Relaxed surfaces of Ir2Co (P-6m2)

Miller indices refer to the conventional cell with roughly a = 2.7 Å, c = 12.7 Å. A slab's termination, or an adsorbate's site, needn't be the most stable one. Unless it was free, the lattice is the bulk crystal's, which may come from another functional.

A (0001) slab (4 Co and 8 Ir atoms, net moment 0.6 μB), relaxed in r2SCAN with the first 6 atoms held:
12
Lattice="2.6916 0 0 -1.3458 2.331 0 0 0 37.607" pbc="T T F"
Ir 0 0 5.953
Ir 1.346 0.777 8.153
Co 0 0 10.206
Ir 1.346 0.777 12.292
Co 0 0 14.378
Ir 1.346 0.777 16.434
Ir 0 0 18.677
Ir 1.346 0.777 20.919
Co 0 0 22.972
Ir 1.346 0.777 25.063
Co 0 0 27.171
Ir 1.346 0.777 29.179

A (0001) slab with H2O added as an adsorbate (28 Co, 2 H, 56 Ir and 1 O atoms, net moment 5.6 μB), relaxed in r2SCAN with the first 42 atoms held:
87
Lattice="-1.3458 6.9929 0 -6.7289 2.331 0 0 0 37.607" pbc="T T F"
Ir -1.346 0.777 5.934
Ir -5.383 3.108 5.934
Ir -2.692 3.108 5.934
Ir -6.729 5.439 5.934
Ir -4.037 5.439 5.934
Ir -1.346 5.439 5.934
Ir -5.383 7.77 5.934
Co 0 0 7.942
Co -4.037 2.331 7.942
Co -1.346 2.331 7.942
Co -5.383 4.662 7.942
Co -2.692 4.662 7.942
Co -6.729 6.993 7.942
Co -4.037 6.993 7.942
Ir -1.346 0.777 10.052
Ir -5.383 3.108 10.052
Ir -2.692 3.108 10.052
Ir -6.729 5.439 10.052
Ir -4.037 5.439 10.052
Ir -1.346 5.439 10.052
Ir -5.383 7.77 10.052
Co 0 0 12.138
Co -4.037 2.331 12.138
Co -1.346 2.331 12.138
Co -5.383 4.662 12.138
Co -2.692 4.662 12.138
Co -6.729 6.993 12.138
Co -4.037 6.993 12.138
Ir -1.346 0.777 14.194
Ir -5.383 3.108 14.194
Ir -2.692 3.108 14.194
Ir -6.729 5.439 14.194
Ir -4.037 5.439 14.194
Ir -1.346 5.439 14.194
Ir -5.383 7.77 14.194
Ir 0 0 16.434
Ir -4.037 2.331 16.434
Ir -1.346 2.331 16.434
Ir -5.383 4.662 16.434
Ir -2.692 4.662 16.434
Ir -6.729 6.993 16.434
Ir -4.037 6.993 16.434
Ir -1.346 0.777 18.673
Ir -5.383 3.108 18.673
Ir -2.692 3.108 18.673
Ir -6.729 5.439 18.673
Ir -4.037 5.439 18.673
Ir -1.346 5.439 18.673
Ir -5.383 7.77 18.673
Co 0 0.002 20.726
Co -4.038 2.331 20.726
Co -1.344 2.333 20.726
Co -5.382 4.662 20.726
Co -2.691 4.661 20.726
Co -6.731 6.994 20.726
Co -4.037 6.993 20.726
Ir -1.348 0.777 22.815
Ir -5.383 3.109 22.817
Ir -2.692 3.109 22.817
Ir -6.729 5.439 22.817
Ir -4.036 5.442 22.815
Ir -1.345 5.44 22.816
Ir -5.382 7.769 22.816
Co -0.009 0.002 24.9
Co -4.035 2.322 24.9
Co -1.347 2.326 24.902
Co -5.377 4.669 24.9
Co -2.694 4.668 24.902
Co -6.722 6.995 24.903
Co -4.037 6.994 24.916
Ir -5.383 3.11 26.929
Ir -2.695 3.112 26.942
Ir -6.73 5.436 26.944
Ir -1.342 5.441 26.946
Ir -1.345 0.776 26.974
Ir -4.04 5.441 26.975
Ir -5.381 7.772 26.982
Ir -4.045 2.349 29.147
Ir -1.344 2.348 29.148
Ir -2.683 4.653 29.149
Ir -6.747 6.992 29.148
Ir -6.715 2.33 29.15
Ir -5.396 4.654 29.151
Ir -4.047 6.999 29.204
O -3.96 6.958 31.473
H -3.92 6.002 31.628
H -3.055 7.279 31.608

A (0001) slab with NH3 added as an adsorbate (28 Co, 3 H, 56 Ir and 1 N atoms, net moment 5.5 μB), relaxed in r2SCAN with the first 42 atoms held:
88
Lattice="-1.3458 6.9929 0 -6.7289 2.331 0 0 0 37.607" pbc="T T F"
Ir -1.346 0.777 5.934
Ir -5.383 3.108 5.934
Ir -2.692 3.108 5.934
Ir -6.729 5.439 5.934
Ir -4.037 5.439 5.934
Ir -1.346 5.439 5.934
Ir -5.383 7.77 5.934
Co 0 0 7.942
Co -4.037 2.331 7.942
Co -1.346 2.331 7.942
Co -5.383 4.662 7.942
Co -2.692 4.662 7.942
Co -6.729 6.993 7.942
Co -4.037 6.993 7.942
Ir -1.346 0.777 10.052
Ir -5.383 3.108 10.052
Ir -2.692 3.108 10.052
Ir -6.729 5.439 10.052
Ir -4.037 5.439 10.052
Ir -1.346 5.439 10.052
Ir -5.383 7.77 10.052
Co 0 0 12.138
Co -4.037 2.331 12.138
Co -1.346 2.331 12.138
Co -5.383 4.662 12.138
Co -2.692 4.662 12.138
Co -6.729 6.993 12.138
Co -4.037 6.993 12.138
Ir -1.346 0.777 14.194
Ir -5.383 3.108 14.194
Ir -2.692 3.108 14.194
Ir -6.729 5.439 14.194
Ir -4.037 5.439 14.194
Ir -1.346 5.439 14.194
Ir -5.383 7.77 14.194
Ir 0 0 16.434
Ir -4.037 2.331 16.434
Ir -1.346 2.331 16.434
Ir -5.383 4.662 16.434
Ir -2.692 4.662 16.434
Ir -6.729 6.993 16.434
Ir -4.037 6.993 16.434
Ir -1.346 0.777 18.673
Ir -5.383 3.108 18.673
Ir -2.692 3.108 18.672
Ir -6.729 5.439 18.673
Ir -4.037 5.439 18.673
Ir -1.345 5.439 18.673
Ir -5.383 7.77 18.673
Co 0 0 20.725
Co -4.037 2.333 20.725
Co -1.347 2.33 20.725
Co -5.381 4.663 20.725
Co -2.69 4.661 20.725
Co -6.729 6.991 20.725
Co -4.04 6.994 20.725
Ir -1.344 0.775 22.814
Ir -5.386 3.107 22.814
Ir -2.692 3.108 22.817
Ir -6.729 5.44 22.816
Ir -4.038 5.438 22.816
Ir -1.345 5.442 22.814
Ir -5.382 7.77 22.816
Co 0 0 24.916
Co -4.045 2.332 24.899
Co -1.343 2.324 24.899
Co -5.386 4.657 24.902
Co -2.687 4.668 24.899
Co -6.732 6.997 24.902
Co -4.032 6.993 24.902
Ir -2.692 3.108 26.933
Ir -6.732 5.439 26.945
Ir -4.036 5.437 26.945
Ir -5.382 7.772 26.945
Ir -1.343 0.781 26.974
Ir -5.381 3.103 26.974
Ir -1.351 5.44 26.974
Ir -4.02 2.326 29.147
Ir -1.35 2.349 29.147
Ir -2.705 4.649 29.147
Ir -5.378 4.679 29.144
Ir -6.717 6.98 29.144
Ir -4.054 6.989 29.144
Ir 0 0 29.245
N 0 0 31.375
H -0.839 0.464 31.707
H -5.907 2.826 31.707
H -1.328 6.034 31.707
